Relaxed structures: amorphous SiO2/HfO2 with an oxide layer of 75% Zr and 25% Ba

Each slab has the added oxide between SiO2 below and HfO2 above. Learned potentials melted, quenched and relaxed it. DFT then relaxed only its middle, for up to 12 steps.

A slab (Ba2Hf24O110Si24Zr6), relaxed in r2SCAN:
166
Lattice="10.5 0 0 0 10.5 0 0 0 29" pbc="T T F"
O 1.223 1.496 5.139
O 0.797 4.043 5.132
O 8.543 4.627 5.108
O 10.306 6.548 5.13
O 3.434 2.932 5.423
O 5.775 4.204 5.368
O 0.224 9.252 5.467
Si 10.056 5 5.612
Si 1.808 2.898 5.748
Si 1.114 0.074 5.92
Si 7.151 4.893 5.932
O 6.842 6.506 5.964
O 2.092 7.518 5.96
Si 0.482 7.724 6.012
O 2.669 10.062 5.973
Si 4.738 3.371 6.326
O 4.549 8.046 6.27
Si 3.081 8.616 6.607
Si 5.918 7.465 6.901
O 5.706 2.26 7.096
O 10.038 4.964 7.243
O 0.391 0.531 7.288
O 1.788 3.089 7.385
O 7.397 4.171 7.378
O 6.677 8.809 7.383
O 8.363 1.619 7.473
O 4.088 4.281 7.522
O 0.072 7.45 7.587
Si 7.131 2.637 7.863
Si 9.507 0.617 8.096
O 1.87 5.605 8.247
O 5.611 6.534 8.193
O 2.691 8.867 8.173
O 8.942 9.605 8.2
Si 2.647 4.184 8.258
Si 0.286 5.98 8.268
Si 7.537 9.067 8.728
O 7.017 2.436 9.484
Si 2.878 9.676 9.546
O 4.312 10.455 9.51
O 9.873 1.072 9.606
O 7.545 7.683 9.596
O 10.147 5.871 9.718
Si 6.254 6.655 9.651
O 2.743 3.727 9.809
O 6.853 10.124 9.772
O 1.727 0.213 9.86
O 6.822 5.28 10.211
O 9.164 3.438 10.416
Si 5.513 0.087 10.574
Si 0.317 0.268 10.705
O 5.146 7.208 10.655
O 2.964 8.606 10.759
Si 7.915 2.438 10.88
Si 9.877 4.794 10.882
O 10.239 9.37 11.129
Si 2.343 4.066 11.339
O 5.515 1.363 11.521
O 0.765 4.371 11.562
Si 4.267 8.174 11.582
O 8.273 1.202 11.82
Si 7.27 5.063 11.757
O 3.138 5.378 11.845
O 5.278 9.458 11.829
O 8.844 5.537 11.916
O 0.706 1.174 12.037
O 7.218 3.471 12.02
O 2.714 2.851 12.321
Ba 8.269 8.824 12.306
O 6.324 5.79 12.79
Si 1.907 1.62 13.039
O 3.784 7.621 12.996
Si 2.963 6.219 13.225
O 3.099 0.575 13.383
Zr 5.064 0.932 13.481
O 1.44 6.454 13.635
Ba 9.014 2.56 14.089
O 5.458 2.685 14.158
O 1.139 2.109 14.39
Zr 5.848 4.614 14.427
O 3.833 5.524 14.409
O 9.109 7.455 14.361
O 6.204 10.463 14.867
O 7.74 4.687 15.048
O 6.07 6.889 15.225
Zr 0.44 7.208 15.238
Hf 7.975 6.658 15.77
O 0.261 9.076 16.019
Hf 4.294 6.683 16.096
O 2.382 7.413 16.072
O 2.595 0.576 16.433
Zr 1.46 2.217 16.436
O 5.315 4.722 16.412
O 2.45 4.009 16.502
O 9.869 6.061 16.489
O 10.056 3.114 16.59
O 4.542 8.649 16.619
O 7.921 8.503 16.803
Zr 6.189 9.878 16.793
Zr 2.439 9.227 17.136
O 5.019 0.702 17.725
Hf 9.603 9.46 17.697
O 7.924 0.335 17.834
O 0.347 0.629 17.773
Hf 9.38 4.354 17.945
O 7.636 5.837 17.86
O 4.163 6.083 18.075
Hf 5.936 4.576 18.275
O 0.904 8.365 18.324
O 7.396 3.248 18.36
Hf 2.631 4.517 18.354
O 0.722 5.177 18.457
O 1.986 2.645 18.608
O 4.423 3.424 19.002
O 3.298 8.864 18.961
O 6.09 8.279 19.206
O 9.239 8.227 19.318
Hf 4.223 1.433 19.365
Hf 7.878 1.561 19.423
O 9.666 2.879 19.361
Hf 7.65 7.099 19.548
Hf 0.643 1.475 19.569
Hf 0.529 6.882 19.571
Hf 4.324 7.423 19.63
O 5.989 5.739 20.018
O 9.329 5.762 20.026
O 2.482 6.065 20.023
O 9.448 0.387 20.069
O 2.48 0.611 20.078
O 6.03 0.877 20.085
O 0.703 1.773 21.686
O 4.21 1.77 21.681
O 7.715 1.77 21.681
O 0.713 7.026 21.695
O 4.219 7.025 21.686
O 7.713 7.023 21.69
O 0.71 4.499 21.884
O 4.213 4.497 21.872
O 7.713 4.495 21.881
O 0.708 9.745 21.887
O 4.209 9.745 21.88
O 7.713 9.742 21.882
Hf 2.459 0.362 22.169
Hf 5.962 0.358 22.163
Hf 9.459 0.362 22.17
Hf 2.464 5.615 22.17
Hf 5.963 5.614 22.169
Hf 9.461 5.615 22.176
Hf 0.709 3.027 23.27
Hf 4.211 3.027 23.263
Hf 7.71 3.022 23.267
Hf 0.71 8.278 23.28
Hf 4.212 8.276 23.273
Hf 7.711 8.275 23.277
O 2.459 1.735 23.637
O 5.962 1.731 23.633
O 9.457 1.732 23.643
O 2.469 6.983 23.645
O 5.962 6.981 23.646
O 2.464 4.175 23.692
O 5.958 4.173 23.693
O 9.459 4.174 23.7
O 9.46 6.982 23.652
O 2.46 9.427 23.701
O 5.96 9.424 23.696
O 9.459 9.426 23.704

A slab (Ba2Hf24O110Si24Zr6), relaxed in r2SCAN:
166
Lattice="10.5 0 0 0 10.5 0 0 0 29" pbc="T T F"
O 5.078 5.465 5.124
O 4.267 8.167 5.07
O 4.216 2.88 5.198
O 3.462 0.288 5.313
O 9.48 2.924 5.51
O 1.594 2.156 5.592
O 6.843 3.628 5.562
Si 5.203 6.975 5.749
O 1.657 8.867 5.709
Si 5.261 3.991 5.823
Si 3.259 9.254 5.82
O 10.28 0.239 5.945
Si 3.172 1.799 5.869
O 6.788 7.422 5.852
O 8.656 5.58 6.033
Si 0.085 1.847 6.141
Si 8.335 3.964 6.137
O 9.494 8.159 6.081
Si 0.212 9.227 6.433
Si 8.275 7.118 6.513
O 4.516 6.729 7.189
O 4.916 3.97 7.436
O 3.715 9.208 7.391
O 3.427 1.845 7.48
O 0.013 2.103 7.743
O 8.313 3.641 7.718
O 8.092 7.309 8.134
O 0.502 9.185 8.051
Si 3.869 7.798 8.189
Si 4.4 2.756 8.409
Si 9.313 2.744 8.611
O 2.362 7.375 8.616
O 5.733 1.923 8.804
Si 1.04 8.116 9.145
O 8.329 1.695 9.336
O 10.463 6.892 9.28
Si 8.892 7.132 9.561
O 4.431 8.069 9.639
Si 6.842 1.328 9.81
O 3.807 3.423 9.754
O 10.176 3.485 9.768
O 6.862 10.226 9.916
O 6.735 7.775 10.355
O 8.969 8.578 10.388
O 8.333 5.881 10.473
O 1.294 8.995 10.462
O 5.545 5.707 10.71
Si 5.243 7.311 10.742
Si 7.509 9.095 10.832
Si 0.35 3.304 11.223
O 6.519 1.719 11.335
Si 3.356 3.629 11.301
O 1.936 2.816 11.355
Si 7.037 5.638 11.425
O 2.913 5.115 11.828
O 0.264 4.803 11.876
O 7.144 4.12 11.958
O 10.063 2.244 12.117
Si 1.445 8.822 12.073
O 5.008 7.818 12.22
O 4.607 3.197 12.314
O 1.433 7.192 12.251
Si 6.223 2.854 12.41
O 7.316 9.16 12.465
Si 1.489 5.628 12.566
O 2.817 9.437 12.594
O 7.008 6.51 12.838
O 0.172 9.578 12.84
Si 6.295 8.048 13.336
Zr 0.221 1.29 13.78
O 6.861 2.52 13.865
O 1.527 5.239 14.126
O 9.979 7.119 14.126
Ba 8.865 4.694 14.191
Zr 9.165 8.864 14.168
O 8.811 0.61 14.271
O 5.085 8.511 14.413
O 1.91 0.682 14.495
Ba 4.038 5.947 14.533
Zr 3.196 9.696 14.595
O 7.329 8.116 14.727
O 0.16 2.89 14.882
Si 7.532 1.422 14.97
O 2.178 8.145 15.054
O 6.36 0.39 15.212
Zr 0.653 7.092 15.863
O 9.815 8.952 16.023
O 8.126 2.208 16.236
O 2.947 2.653 16.193
Zr 1.408 3.89 16.203
Zr 6.121 9.16 16.244
O 9.886 5.508 16.295
O 4.184 9.795 16.437
O 2.159 5.769 16.51
O 4.963 5.51 16.627
O 7.408 10.139 17.72
O 0 3.555 17.778
O 5.48 8.095 17.822
O 0.148 7.441 17.881
O 8.024 7.385 18.004
O 2.349 0.379 18.121
O 9.986 0.521 18.067
Hf 3.51 2.14 18.075
Hf 8.984 2.287 18.122
O 7.906 4.136 18.127
Hf 3.801 5.573 18.11
Hf 9.265 9.109 18.133
O 2.423 3.965 18.176
Hf 9.179 5.734 18.195
O 2.929 7.519 18.287
Hf 3.858 9.348 18.513
O 4.948 0.761 18.576
O 4.908 3.507 18.661
O 5.347 5.887 19.502
Hf 6.551 7.509 19.528
Hf 6.582 0.22 19.563
Hf 1.008 0.471 19.622
Hf 6.513 4.16 19.58
O 0.04 5.628 19.649
Hf 1.383 7.408 19.602
Hf 1.108 3.873 19.685
O 0.073 9.129 19.7
O 7.535 2.114 19.756
O 10.365 2.232 19.895
O 2.513 2.177 20.004
O 5.312 9.162 20.009
O 7.939 9.172 20.015
O 2.532 5.669 20.099
O 7.834 5.789 20.062
O 2.53 9.237 20.112
O 1.414 0.448 21.709
O 6.663 0.446 21.709
O 1.414 3.946 21.711
O 6.661 3.948 21.711
O 1.413 7.448 21.708
O 6.664 7.443 21.708
O 3.941 0.448 21.91
O 9.194 0.444 21.909
O 9.191 3.942 21.91
O 3.941 3.95 21.909
O 3.942 7.448 21.907
O 9.192 7.445 21.907
Hf 2.831 2.199 22.194
Hf 8.081 2.193 22.195
Hf 2.83 5.699 22.194
Hf 8.081 5.694 22.194
Hf 2.831 9.197 22.194
Hf 8.082 9.196 22.194
Hf 0.17 0.443 23.297
Hf 5.416 0.446 23.296
Hf 0.167 3.942 23.296
Hf 5.416 3.947 23.297
Hf 0.166 7.444 23.295
Hf 5.419 7.446 23.295
O 1.465 2.195 23.667
O 4.271 2.2 23.722
O 6.712 2.195 23.666
O 9.524 2.193 23.721
O 1.465 5.697 23.668
O 4.274 5.7 23.721
O 6.715 5.699 23.668
O 9.524 5.694 23.719
O 1.465 9.195 23.667
O 4.273 9.196 23.721
O 6.714 9.198 23.665
O 9.524 9.194 23.721

A slab (Ba2Hf24O110Si24Zr6), relaxed in r2SCAN:
166
Lattice="10.5 0 0 0 10.5 0 0 0 29" pbc="T T F"
O 6.141 0.869 5.166
O 5.346 5.989 5.345
O 4.824 8.987 5.287
O 6.362 3.542 5.393
O 8.602 1.873 5.453
O 3.577 0.885 5.787
Si 7.016 2.098 5.793
Si 4.957 0.007 5.894
O 0.947 1.643 5.927
O 10.083 3.88 5.916
O 1.465 5.712 6.021
O 9.335 6.486 5.977
Si 5.143 7.518 5.954
Si 9.977 2.309 6.262
Si 5.979 4.816 6.323
O 6.708 7.78 6.435
Si 10.425 5.354 6.473
Si 2.174 0.802 6.607
O 1.809 9.721 6.579
O 3.753 7.246 6.817
Si 7.979 6.825 6.853
O 7.331 5.355 7.042
Si 2.366 6.455 7.171
O 6.782 2.084 7.406
O 5.356 10.391 7.492
O 5.014 4.557 7.603
O 1.222 7.476 7.717
O 9.706 1.882 7.809
Si 1.21 9.049 7.927
O 10.347 5.186 8.088
O 2.41 1.189 8.203
O 8.545 7.534 8.172
O 10.334 9.829 8.202
Si 6.513 0.741 8.263
O 2.702 5.34 8.299
O 7.905 10.429 8.282
Si 9.359 0.531 8.643
Si 4.13 4.897 8.919
O 2.032 9.4 9.292
Si 2.399 0.444 9.645
Si 10.191 5.18 9.668
O 4.914 6.094 9.74
O 6.208 1.009 9.805
Si 8.583 7.526 9.833
O 3.974 3.604 9.91
O 9.428 0.82 10.211
O 8.812 5.934 10.156
O 0.988 5.999 10.192
O 10.283 3.701 10.279
O 3.814 0.263 10.354
O 9.921 8.27 10.378
O 1.506 1.342 10.64
O 7.455 8.267 10.805
Si 5.205 0.625 10.997
Si 4.799 6.095 11.367
Si 4.254 3.329 11.526
O 3.203 6.019 11.619
Si 1.627 6.19 11.648
Zr 0.906 2.926 11.679
Si 9.493 0.513 11.782
O 5.109 1.984 11.863
O 5.239 4.59 11.89
Si 10.444 8.314 11.922
O 5.618 9.862 11.932
O 1.445 7.749 12.044
O 8.005 0.043 12.216
Si 7.079 9.143 12.172
O 2.836 3.227 12.264
O 0.019 9.878 12.302
O 5.683 6.956 12.366
O 0.794 5.064 12.535
O 9.902 1.87 12.574
O 9.539 7.404 12.914
O 7.178 8.716 13.739
O 7.869 5.095 13.862
Zr 9.761 5.677 14.012
O 5.458 3.593 14.085
Zr 5.893 5.567 14.084
Ba 7.752 2.34 14.267
O 3.975 6.505 14.287
O 1.261 6.69 14.518
O 10.159 3.729 14.772
Si 2.671 6.049 15.05
Ba 4.614 9.108 15.095
O 2.648 4.441 15.312
O 9.772 9.289 15.507
O 6.42 7.005 15.623
Hf 8.011 8.389 15.607
O 5.603 1.434 15.652
O 2.616 1.929 15.693
Hf 4.405 3.058 15.652
O 9.463 6.63 15.864
Zr 1.064 3.316 16.049
Zr 0.801 8.185 15.954
O 5.336 4.819 16.236
O 2.049 9.712 16.267
O 2.608 6.783 16.489
O 7.027 9.851 16.502
Hf 2.603 0.752 17.497
Hf 6.199 0.888 17.521
O 0.638 4.731 17.451
Zr 6.1 6.216 17.538
O 7.708 2.184 17.646
O 0.95 2.068 17.696
O 4.252 2.382 17.685
O 7.931 7.592 17.721
O 4.39 10.287 17.666
O 4.505 7.621 17.846
O 0.615 7.563 17.904
O 7.645 5.019 18.149
Hf 9.495 6.084 18.105
Hf 2.908 6.225 18.391
O 4.663 5.199 18.711
O 2.297 9.947 19.087
O 9.522 9.85 19.155
Hf 0.753 3.317 19.331
Hf 7.979 3.267 19.287
Hf 4.487 8.958 19.294
O 6.297 10.078 19.252
Hf 4.166 3.375 19.436
O 2.38 4.601 19.43
Hf 7.843 8.774 19.402
O 9.665 4.616 19.481
Hf 0.662 8.877 19.463
O 2.575 2.116 19.837
O 6.055 2.507 19.792
O 9.509 7.317 19.846
O 2.639 7.501 19.845
O 6.105 7.536 19.832
O 9.583 2.159 19.881
O 0.82 3.359 21.497
O 4.314 3.362 21.495
O 7.822 3.359 21.494
O 0.819 8.608 21.492
O 4.314 8.611 21.492
O 7.821 8.609 21.489
O 0.823 0.832 21.686
O 4.322 0.836 21.686
O 7.823 0.834 21.688
O 0.824 6.081 21.688
O 4.321 6.085 21.687
O 7.824 6.083 21.681
Hf 2.571 1.953 21.979
Hf 6.073 1.951 21.978
Hf 9.574 1.95 21.979
Hf 2.572 7.202 21.978
Hf 6.074 7.201 21.973
Hf 9.574 7.2 21.974
Hf 0.823 4.615 23.081
Hf 4.322 4.618 23.078
Hf 7.824 4.617 23.074
Hf 0.822 9.864 23.076
Hf 4.321 9.867 23.076
Hf 7.823 9.863 23.075
O 6.071 3.326 23.446
O 9.573 3.323 23.45
O 2.57 8.575 23.447
O 6.072 8.575 23.441
O 9.572 8.572 23.444
O 2.573 0.517 23.506
O 6.072 0.515 23.504
O 9.573 0.513 23.506
O 2.571 3.326 23.451
O 2.575 5.768 23.508
O 6.075 5.766 23.502
O 9.571 5.766 23.503

A slab (Ba2Hf24O110Si24Zr6), relaxed in r2SCAN:
166
Lattice="10.5 0 0 0 10.5 0 0 0 29" pbc="T T F"
O 1.266 4.502 5.064
O 9.204 5.132 5.241
O 0.423 7.21 5.173
O 2.024 1.841 5.39
O 6.231 4.824 5.429
O 7.524 7.031 5.498
O 1.295 9.807 5.458
Si 0.225 5.643 5.629
O 9.134 9.117 5.612
O 6.347 9.361 5.579
O 3.734 3.728 5.773
Si 7.704 5.474 5.836
Si 2.143 3.384 5.893
Si 0.193 8.676 5.898
O 3.873 10.435 5.981
Si 2.305 0.413 6.123
Si 7.675 8.526 6.06
Si 4.957 4.532 6.458
Si 5.14 9.681 6.654
O 4.251 5.845 7.096
O 0.579 5.734 7.223
O 1.551 3.405 7.435
O 7.866 5.01 7.384
O 4.654 8.32 7.394
O 0.396 8.59 7.489
O 2.048 0.667 7.707
O 5.615 3.677 7.675
O 7.579 8.41 7.685
O 5.914 10.472 7.856
O 7.849 2.363 8.124
Si 7.139 3.821 8.204
Si 4.088 7.032 8.184
Si 1.022 4.642 8.347
O 2.556 7.418 8.534
Si 7.001 9.549 8.679
Si 1.189 8.236 8.837
O 8.094 0.095 9.275
Si 2.001 0.48 9.292
O 10.221 4.782 9.389
O 2.199 4.692 9.51
O 4.915 6.681 9.532
Si 7.903 1.689 9.647
O 0.831 1.443 9.745
O 7.186 4.207 9.727
O 0.177 7.354 9.706
O 1.518 9.504 9.719
O 6.374 8.866 9.974
O 3.417 0.579 10.103
Si 10.163 6.042 10.453
O 9.095 2.204 10.61
Si 5.367 7.819 10.608
O 6.583 1.742 10.696
Si 0.078 1.86 11.119
Si 1.894 4.437 11.118
O 4.018 8.552 11.071
O 8.779 6.45 11.164
Si 3.7 10.115 11.422
O 1.066 3.093 11.524
Ba 5.633 4.425 11.464
O 0.854 5.659 11.564
O 6.194 7.042 11.75
O 3.18 4.399 12.02
O 5.056 0.154 12.114
Si 6.254 1.221 12.207
Si 7.748 6.965 12.32
O 0.106 0.839 12.351
O 2.518 10.236 12.459
O 7.528 0.648 12.971
O 8.114 8.315 13.047
O 0.618 7.777 13.112
O 5.652 2.382 13.234
O 9.963 4.311 13.309
O 7.563 5.64 13.269
Zr 0.719 9.688 13.455
Ba 2.629 2.194 13.667
Zr 0.715 5.984 13.945
Si 8.738 4.865 14.134
Zr 7.876 9.84 14.403
O 2.034 4.495 14.708
O 9.739 9.877 14.808
O 9.498 6.015 15.028
O 7.812 3.883 15.056
O 1.919 10.06 15.05
O 6.214 9.064 15.215
Zr 6.079 2.465 15.303
O 2.081 6.995 15.354
O 5.181 4.6 15.476
Zr 3.299 5.37 15.88
O 7.357 1.104 15.959
O 4.291 1.928 16.014
Zr 2.577 8.781 16.359
Hf 6.961 5.093 16.506
O 6.98 7.091 16.494
O 4.355 7.188 16.464
Si 5.617 8.322 16.497
O 4.344 9.569 16.798
O 6.526 3.22 17.351
O 8.526 5.229 17.846
O 2.87 5.263 17.845
O 2.188 0.081 17.942
Hf 3.902 1.369 17.884
O 2.143 2.635 17.958
O 9.515 2.777 17.974
O 9.323 0.268 18.088
Hf 7.711 1.596 18.057
O 5.926 8.284 18.163
O 5.845 0.708 18.3
O 5.809 5.613 18.284
O 2.335 7.939 18.301
Hf 0.528 1.508 18.489
O 9.445 7.931 18.526
Hf 7.716 7.013 18.595
Hf 4.103 6.816 18.659
O 4.274 2.949 19.252
Hf 2.268 4.091 19.505
Hf 9.343 4.2 19.498
Hf 5.9 4.058 19.599
O 7.582 2.976 19.692
Hf 2.474 9.427 19.659
Hf 9.18 9.494 19.653
Hf 5.837 9.671 19.675
O 0.611 5.306 19.93
O 3.957 0.285 19.988
O 7.605 0.346 20.047
O 0.596 2.779 19.984
O 4.181 8.274 20.029
O 0.601 10.44 20.036
O 3.987 5.421 20.13
O 7.672 5.556 20.138
O 7.452 8.376 20.071
O 2.328 4.319 21.739
O 5.831 4.311 21.742
O 9.328 4.314 21.739
O 2.323 9.565 21.739
O 5.829 9.561 21.744
O 9.319 9.564 21.742
O 2.328 1.589 21.94
O 5.829 1.586 21.947
O 9.326 1.589 21.943
O 2.326 6.841 21.924
O 5.825 6.835 21.932
O 9.323 6.839 21.929
Hf 0.575 0.475 22.228
Hf 4.076 0.475 22.235
Hf 7.577 0.472 22.235
Hf 0.575 5.724 22.217
Hf 4.074 5.722 22.222
Hf 7.575 5.72 22.222
Hf 2.328 3.061 23.325
Hf 5.83 3.057 23.329
Hf 9.33 3.06 23.327
Hf 2.324 8.305 23.318
Hf 5.826 8.303 23.323
Hf 9.324 8.303 23.321
O 0.577 4.35 23.69
O 4.075 4.348 23.694
O 7.58 4.347 23.697
O 0.576 7.154 23.744
O 4.072 7.153 23.748
O 7.575 7.151 23.749
O 0.571 9.594 23.693
O 4.071 9.593 23.697
O 7.574 9.591 23.702
O 0.579 1.909 23.756
O 4.077 1.909 23.761
O 7.579 1.907 23.763

A slab (Ba2Hf24O110Si24Zr6), relaxed in r2SCAN:
166
Lattice="10.5 0 0 0 10.5 0 0 0 30" pbc="T T F"
O 4.432 2.27 5.424
O 1.666 3.479 5.541
O 6.175 0.134 5.709
O 7.003 2.709 5.841
O 9.395 3.806 5.768
O 8.606 9.774 6.093
Si 5.783 1.675 6.151
Si 3.135 2.977 6.157
O 7.207 5.324 6.384
O 6.801 7.912 6.366
O 0.163 8.031 6.415
Si 0.353 3.848 6.492
Si 7.929 3.869 6.494
Si 7.053 9.508 6.535
O 0.58 0.2 6.649
O 3.737 4.37 6.722
Si 10.016 9.482 6.832
O 2.503 6.864 6.868
O 0.433 5.36 7.109
O 2.725 1.775 7.162
Si 6.63 6.561 7.271
Si 0.928 6.899 7.322
Si 3.577 5.791 7.468
O 0.365 2.667 7.639
O 5.041 6.431 7.559
Si 1.262 1.297 7.652
O 5.627 1.62 7.785
O 8.175 3.65 8.081
O 6.676 9.743 8.108
O 9.646 9.429 8.4
O 7.392 6.573 8.715
Si 6.426 0.661 8.843
O 2.892 5.455 8.899
O 0.65 7.372 8.877
O 1.536 0.612 9.081
O 7.923 1.244 9.106
Si 7.869 2.836 9.44
Si 10.212 8.481 9.59
O 6.324 3.026 10.002
O 5.599 0.231 10.104
Si 7.686 6.905 10.273
O 9.056 7.726 10.382
Si 3.359 5.591 10.483
Si 1.538 0.104 10.592
O 8.873 3.202 10.636
O 0.54 9.348 10.658
O 4.083 4.155 10.817
O 4.249 6.912 10.795
O 3.057 10.146 10.786
O 6.602 7.81 11.011
O 7.753 5.502 11.082
Si 5.264 3.115 11.214
Si 4.509 0.109 11.252
Si 8.866 4.475 11.649
O 10.282 5.203 11.55
O 2.227 5.648 11.641
O 1.206 1.192 11.749
O 4.492 1.706 11.717
Si 5.224 7.746 11.843
O 4.921 9.329 12.139
Si 0.873 5.888 12.514
O 5.907 3.634 12.572
O 0.489 7.407 12.832
O 8.634 4.002 13.185
O 5.308 6.999 13.272
Si 0.966 0.895 13.355
O 0.205 9.989 13.459
Ba 3.208 3.468 13.71
O 1.031 5.008 13.884
O 0.24 2.182 13.968
O 2.408 0.829 14.144
Si 0.53 8.505 14.075
Zr 6.955 3.012 14.209
O 6.911 1.091 14.315
O 2.117 8.453 14.557
O 4.821 9.307 14.777
Hf 10.075 3.85 14.887
O 5.295 3.323 15.26
Zr 5.211 7.331 15.256
O 10.142 8.182 15.328
Zr 3.047 9.992 15.57
O 8.252 3.462 15.698
O 3.876 5.791 15.684
Hf 6.091 0.061 15.781
O 9.651 5.602 15.856
O 6.489 5.946 16.083
O 6.811 8.671 16.311
O 4.374 0.735 16.405
Ba 1.356 6.793 16.529
O 0.396 3.368 16.684
Zr 4.942 4.505 16.823
Zr 8.158 5.283 16.999
O 4.01 8.142 16.952
O 1.698 9.667 17.142
O 7.143 0.509 17.528
O 6.744 3.798 17.731
O 3.618 3.434 17.822
Hf 7.826 9.086 17.98
O 9.681 10.213 18.123
O 8.266 7.059 18.157
Si 0.805 10.347 18.258
O 1.363 1.377 18.545
Hf 10.448 3.109 18.53
O 5.145 5.85 18.715
Hf 6.941 2.194 18.844
Zr 4.423 7.713 18.768
O 9.419 4.893 18.857
O 5.062 1.387 19.057
O 8.927 1.958 19.136
O 6.058 8.982 19.139
O 2.309 7.025 19.196
Hf 3.163 2.34 19.386
O 1.452 3.726 19.654
O 0.893 9.584 19.741
Hf 8.925 6.676 20.032
O 8.749 8.693 20.034
O 3.732 9.094 20.227
Hf 9.21 0.224 20.393
O 6.646 3.438 20.391
O 3.767 3.978 20.517
Hf 2.199 5.32 20.52
Hf 5.28 10.475 20.473
Hf 5.59 4.984 20.551
O 7.204 0.742 20.743
Hf 1.987 8.389 20.739
O 7.196 6.318 20.919
O 0.442 6.672 20.946
O 3.693 1.156 21.034
O 0.143 1.246 21.086
O 3.777 6.533 21.076
O 1.99 5.127 22.628
O 5.489 5.13 22.626
O 8.999 5.128 22.628
O 1.991 10.377 22.627
O 5.492 10.381 22.627
O 8.999 10.377 22.628
O 1.99 2.405 22.823
O 5.487 2.408 22.82
O 8.988 2.405 22.825
O 1.987 7.655 22.827
O 5.487 7.657 22.823
O 8.984 7.654 22.826
Hf 0.239 1.292 23.111
Hf 3.738 1.294 23.111
Hf 7.237 1.295 23.112
Hf 0.236 6.542 23.114
Hf 3.736 6.544 23.113
Hf 7.235 6.544 23.114
Hf 1.99 3.878 24.212
Hf 5.488 3.879 24.211
Hf 8.991 3.879 24.212
Hf 1.988 9.129 24.213
Hf 5.488 9.13 24.212
Hf 8.988 9.128 24.213
O 0.24 2.732 24.635
O 3.74 2.733 24.637
O 7.236 2.734 24.636
O 0.24 5.173 24.587
O 3.738 5.175 24.585
O 7.239 5.173 24.583
O 0.235 7.982 24.637
O 3.738 7.984 24.638
O 7.234 7.983 24.64
O 0.24 10.422 24.585
O 3.737 10.424 24.583
O 7.24 10.424 24.582
